Relaxed structures: C2/c BiO2(111) on P-3m1 SnSe2(0001)

1 cell of BiO2(111) on 4 of SnSe2(0001), with [1-10] along [1-100]; the film is strained by +2.8% and −2.4% in the plane and −0.1% along its normal. The learned potential PET-MAD placed the film on the substrate, for up to three pairs of terminations. DFT then relaxed up to 6 Å on each side of the interface, with the rest of the substrate held and the rest of the film rigid, and the same atoms of each slab alone.

The interface (24 Bi, 48 O, 32 Se and 16 Sn atoms), relaxed in r2SCAN+rVV10:
120
Lattice="0 6.6416 0 -7.669 0 0 0 0 56" pbc="T T F"
Se -5.744 1.112 6.649
Se -1.91 1.112 6.649
Se -7.662 4.433 6.649
Se -3.827 4.433 6.649
Sn -7.661 0.003 8.217
Sn -3.827 0.003 8.217
Sn -5.744 3.324 8.217
Sn -1.909 3.324 8.217
Se -7.664 2.217 9.791
Se -3.83 2.217 9.791
Se -5.747 5.537 9.791
Se -1.912 5.537 9.791
Se -5.752 1.107 12.824
Se -1.917 1.107 12.824
Se -3.834 4.428 12.824
Se 0 4.428 12.824
Sn -3.834 0 14.399
Sn 0 0 14.399
Sn -5.752 3.321 14.399
Sn -1.917 3.321 14.399
Se -3.834 2.214 15.975
Se 0 2.214 15.975
Se -5.752 5.535 15.975
Se -1.917 5.535 15.975
Se -5.752 1.107 19.044
Se -1.917 1.107 19.044
Se -3.834 4.428 19.044
Se 0 4.428 19.044
Sn -3.834 0 20.62
Sn 0 0 20.62
Sn -5.752 3.321 20.62
Sn -1.917 3.321 20.62
Se -3.834 2.214 22.195
Se 0 2.214 22.195
Se -5.752 5.535 22.195
Se -1.917 5.535 22.195
Se -5.753 1.136 25.125
Se -1.964 1.013 25.249
Se -3.86 4.493 25.164
Se -0.048 4.472 25.171
Sn -7.576 0.071 26.733
Sn -1.977 3.281 26.694
Sn -5.783 3.361 26.698
Sn -3.972 0.042 26.819
Se -3.938 2.296 28.326
Se -0.031 2.258 28.296
Se -1.968 5.447 28.353
Se -5.819 5.521 28.364
O -2.118 4.715 29.928
O -3.078 0.772 30.648
O -0.051 0.055 30.885
O -5.676 3.817 31.302
O -5.553 1.485 31.64
Bi -5.626 5.964 31.609
Bi -7.444 2.591 31.669
Bi -1.841 6.12 31.701
Bi -3.749 2.53 31.819
O -3.572 5.332 32.542
O -0.74 4.59 32.666
O -1.552 1.21 32.964
O -6.213 6.181 33.68
O -6.896 2.742 33.77
O -4.056 1.745 34.047
Bi -0.229 4.611 34.769
Bi -5.948 1.258 34.928
O -2.021 3.343 34.904
Bi -2.075 1.294 34.973
Bi -3.971 4.625 34.981
O -2.205 5.881 34.96
O -0.145 0.762 35.726
O -4.933 6.439 36.056
O -5.704 2.973 36.213
O -2.708 1.387 36.954
O -3.476 4.559 37.116
O -0.591 3.596 37.442
Bi -6.305 3.086 38.242
Bi -2.471 3.084 38.241
O -6.213 5.144 38.22
Bi -4.434 6.38 38.179
O -6.399 1.029 38.268
Bi -0.504 6.431 38.306
O -4.351 2.575 39.039
O -1.47 1.611 39.369
O -2.241 4.786 39.525
O -6.915 3.2 40.267
O -0.013 6.372 40.428
O -4.797 5.41 40.754
O -2.75 0.316 41.533
Bi -0.971 1.552 41.492
Bi -4.711 1.603 41.618
O -2.937 2.843 41.581
Bi -6.677 4.898 41.554
Bi -2.842 4.899 41.554
O -0.888 4.389 42.352
O -5.676 3.424 42.682
O -6.447 6.6 42.838
O -3.452 5.014 43.579
O -4.219 1.544 43.741
O -1.334 0.582 44.067
Bi -3.213 0.065 44.835
Bi -5.173 3.396 44.799
Bi -7.048 0.087 44.863
O -6.959 2.15 44.877
Bi -1.243 3.408 44.935
O -7.128 4.67 44.896
O -5.079 6.255 45.698
O -2.872 1.798 46.071
O -2.294 5.269 46.065
O -7.458 0.165 46.949
O -0.824 3.401 47.031
O -5.37 2.448 47.299
Bi -3.372 1.999 48.058
Bi -5.719 5.672 48.122
Bi -1.664 5.29 48.159
Bi -7.279 2.17 48.294
O -3.711 0 48.402
O -3.324 3.935 48.671
O -1.508 1.416 48.878
O -7.151 4.019 49.202
O -6.373 0.638 49.359

The strained slab of C2/c BiO2(111) alone (24 Bi and 48 O atoms), relaxed in r2SCAN+rVV10:
72
Lattice="0 6.6416 0 -7.669 0 0 0 0 32" pbc="T T F"
O -2.778 0.703 6.52
O -1.954 3.96 6.672
O -7.643 6.575 7.042
O -5.853 4.059 7.246
O -5.435 1.354 7.524
Bi -1.874 5.804 7.576
Bi -7.497 2.727 7.734
Bi -3.414 2.296 7.77
Bi -5.772 5.999 7.836
O -3.783 5.522 8.56
O -0.697 4.576 8.886
O -1.751 1.149 8.955
O -6.899 2.697 9.847
O -6.274 6.17 9.825
O -4.098 1.731 10.231
Bi -2.135 1.237 11.037
O -2.043 3.295 11.005
Bi -0.262 4.557 10.97
Bi -5.969 1.256 11.057
Bi -4.001 4.568 11.09
O -2.225 5.819 11.056
O -0.18 0.739 11.828
O -4.968 6.416 12.158
O -5.738 2.95 12.315
O -2.743 1.364 13.056
O -3.511 4.536 13.218
O -0.626 3.573 13.544
Bi -6.34 3.063 14.344
Bi -2.506 3.062 14.343
O -6.248 5.121 14.322
Bi -4.469 6.357 14.281
O -6.434 1.006 14.37
Bi -0.539 6.408 14.408
O -4.386 2.552 15.141
O -1.505 1.588 15.471
O -2.276 4.763 15.627
O -6.949 3.177 16.369
O -0.048 6.349 16.53
O -4.832 5.387 16.856
O -2.785 0.293 17.635
Bi -1.006 1.529 17.594
Bi -4.745 1.58 17.72
O -2.971 2.82 17.683
Bi -6.712 4.875 17.656
Bi -2.877 4.876 17.656
O -0.923 4.366 18.454
O -5.711 3.401 18.784
O -6.482 6.577 18.94
O -3.487 4.991 19.681
O -4.254 1.521 19.843
O -1.369 0.559 20.169
Bi -3.248 0.042 20.937
Bi -5.208 3.373 20.901
Bi -7.082 0.064 20.965
O -6.994 2.127 20.979
Bi -1.278 3.385 21.037
O -7.162 4.647 20.998
O -5.114 6.232 21.8
O -2.906 1.775 22.173
O -2.329 5.247 22.167
O -7.493 0.142 23.05
O -0.859 3.378 23.133
O -5.405 2.425 23.401
Bi -3.407 1.976 24.16
Bi -5.754 5.649 24.224
Bi -1.699 5.267 24.261
Bi -7.314 2.147 24.396
O -3.746 6.619 24.504
O -3.359 3.912 24.773
O -1.543 1.393 24.98
O -7.186 3.996 25.304
O -6.408 0.615 25.461
